Relaxed structures: Cs2Na2TiTe4

In Cs2Na2TiTe4, every Cs atom was replaced by K, Rb or Tl. Each began in the structure of Cs2Na2TiTe4, and the atoms and the lattice relaxed within its symmetry.

Tl2Na2TiTe4 (C222), unstable to distortion according to a learned potential, relaxed in PBEsol:
{"group": "C222", "cell": {"a": 6.83, "b": 14.248, "c": 7.406}, "sites": [["Na", "2a", 0, 0, 0], ["Na", "2c", 0, 0.5, 0.5], ["Te", "8l", 0.2043, 0.3855, 0.7981], ["Ti", "2b", 0, 0.5, 0], ["Tl", "4k", 0.25, 0.25, 0.1551]]}

Tl2Na2TiTe4 (C222), unstable to distortion according to a learned potential, relaxed in r2SCAN:
{"group": "C222", "cell": {"a": 7.005, "b": 14.587, "c": 7.401}, "sites": [["Na", "2a", 0, 0, 0], ["Na", "2c", 0, 0.5, 0.5], ["Te", "8l", 0.2047, 0.3891, 0.7979], ["Ti", "2b", 0, 0.5, 0], ["Tl", "4k", 0.25, 0.25, 0.1546]]}

Tl2Na2TiTe4 (C222), held on the lattice of Cs2Na2TiTe4, relaxed in HSE06:
{"group": "C222", "cell": {"a": 7.279, "b": 15.132, "c": 7.217}, "sites": [["Na", "2a", 0, 0, 0], ["Na", "2c", 0, 0.5, 0.5], ["Te", "8l", 0.2, 0.392, 0.8005], ["Ti", "2b", 0, 0.5, 0], ["Tl", "4k", 0.25, 0.25, 0.1471]]}

Tl2Na2TiTe4 (C222), held on the lattice of Cs2Na2TiTe4, relaxed in PBEsol:
{"group": "C222", "cell": {"a": 7.18, "b": 14.611, "c": 7.054}, "sites": [["Na", "2a", 0, 0, 0], ["Na", "2c", 0, 0.5, 0.5], ["Te", "8l", 0.2018, 0.3868, 0.7979], ["Ti", "2b", 0, 0.5, 0], ["Tl", "4k", 0.25, 0.25, 0.1592]]}

Tl2Na2TiTe4 (C222), held on the lattice of Cs2Na2TiTe4, relaxed in r2SCAN:
{"group": "C222", "cell": {"a": 7.25, "b": 15.038, "c": 7.144}, "sites": [["Na", "2a", 0, 0, 0], ["Na", "2c", 0, 0.5, 0.5], ["Te", "8l", 0.2027, 0.3908, 0.7981], ["Ti", "2b", 0, 0.5, 0], ["Tl", "4k", 0.25, 0.25, 0.1528]]}
